Relaxed surfaces of Ba5Ta4O15 (P-3m1)

Miller indices refer to the conventional cell with roughly a = 5.8 Å, c = 11.8 Å. A slab's termination, or an adsorbate's site, needn't be the most stable one. Unless it was free, the lattice is the bulk crystal's, which may come from another functional.

A (01-13) slab (20 Ba, 60 O and 16 Ta atoms), relaxed in r2SCAN:
96
Lattice="5.7997 0 0 -2.8998 19.1691 0 0 0 28.2191" pbc="T T F"
O 2.937 1.697 7.443
O 0.033 9.383 7.944
Ta 2.931 0.229 8.484
Ba 0.033 6.927 8.541
Ba 2.937 13.285 8.538
O -1.534 18.366 8.532
O 1.598 18.375 8.55
O 2.931 6.562 8.806
O -1.488 15.581 9.217
O 1.582 15.575 9.176
Ba 2.932 3.889 9.307
Ta 2.943 16.823 9.26
O 0.031 4.15 9.466
O -1.318 11.504 9.477
O 1.388 11.505 9.472
Ta 0.036 10.213 9.553
O 2.924 1.098 10.149
O 1.47 8.622 10.257
O 4.394 8.62 10.257
Ba 0.029 1.066 10.433
Ta 2.933 7.369 10.501
Ba 0.035 13.632 10.82
O 2.931 17.48 10.968
O 1.474 5.937 11.065
O 4.386 5.936 11.065
O 2.931 13.392 11.107
Ta 0.032 4.537 11.33
Ba 0.034 17.25 11.468
Ba 2.934 10.746 11.583
O 1.487 3.165 11.666
O 4.374 3.164 11.664
O 0.035 10.651 11.832
Ta 2.93 1.684 12.366
O 1.511 0.471 12.502
O 4.348 0.469 12.499
Ba 0.033 7.905 12.552
O 2.931 7.92 12.575
O -1.435 15.326 12.578
O 1.499 15.325 12.576
Ta 2.933 14.161 12.823
O 0.031 5.111 13.318
Ba 2.932 5.074 13.404
O -1.389 12.594 13.356
O 1.455 12.594 13.358
Ta 0.033 11.278 13.677
Ba 2.932 17.61 13.77
O 2.932 2.397 14.058
O -1.418 9.87 14.108
O 1.482 9.87 14.111
O 0.032 17.344 14.161
Ba 0.032 2.131 14.45
Ta 2.933 8.463 14.542
Ba 0.032 14.667 14.815
O 1.511 7.146 14.863
O 4.355 7.146 14.862
O 2.931 14.629 14.902
Ta 0.033 5.579 15.396
O 1.465 4.414 15.641
O 4.399 4.415 15.643
O 0.032 11.82 15.644
O 1.511 0.101 15.718
O 4.348 0.102 15.72
Ba 2.933 11.836 15.668
Ta 0.03 18.057 15.853
O 2.934 9.089 16.387
Ba 0.034 8.994 16.636
O -1.413 16.575 16.553
O 1.475 16.577 16.555
Ba 2.934 2.49 16.751
Ta 2.932 15.204 16.89
O 0.031 6.349 17.112
O -1.426 13.804 17.155
O 1.487 13.805 17.154
O 0.031 2.26 17.252
Ba 2.935 6.108 17.399
Ta 0.033 12.371 17.718
Ba 2.929 18.675 17.786
O -1.43 11.119 17.962
O 1.494 11.12 17.962
O 0.024 18.643 18.07
O 1.582 8.236 18.742
O 4.288 8.236 18.747
Ta 2.935 9.527 18.666
O 2.931 15.59 18.753
Ba 0.032 15.852 18.912
Ta 0.044 2.918 18.959
O 1.412 4.16 19.002
O 4.482 4.166 19.043
O 0.031 13.179 19.413
Ta 2.931 0.342 19.735
O 1.365 1.375 19.687
O 4.498 1.366 19.669
Ba 0.037 6.455 19.681
Ba 2.933 12.813 19.678
O 2.933 10.357 20.275
O 0.037 18.044 20.776
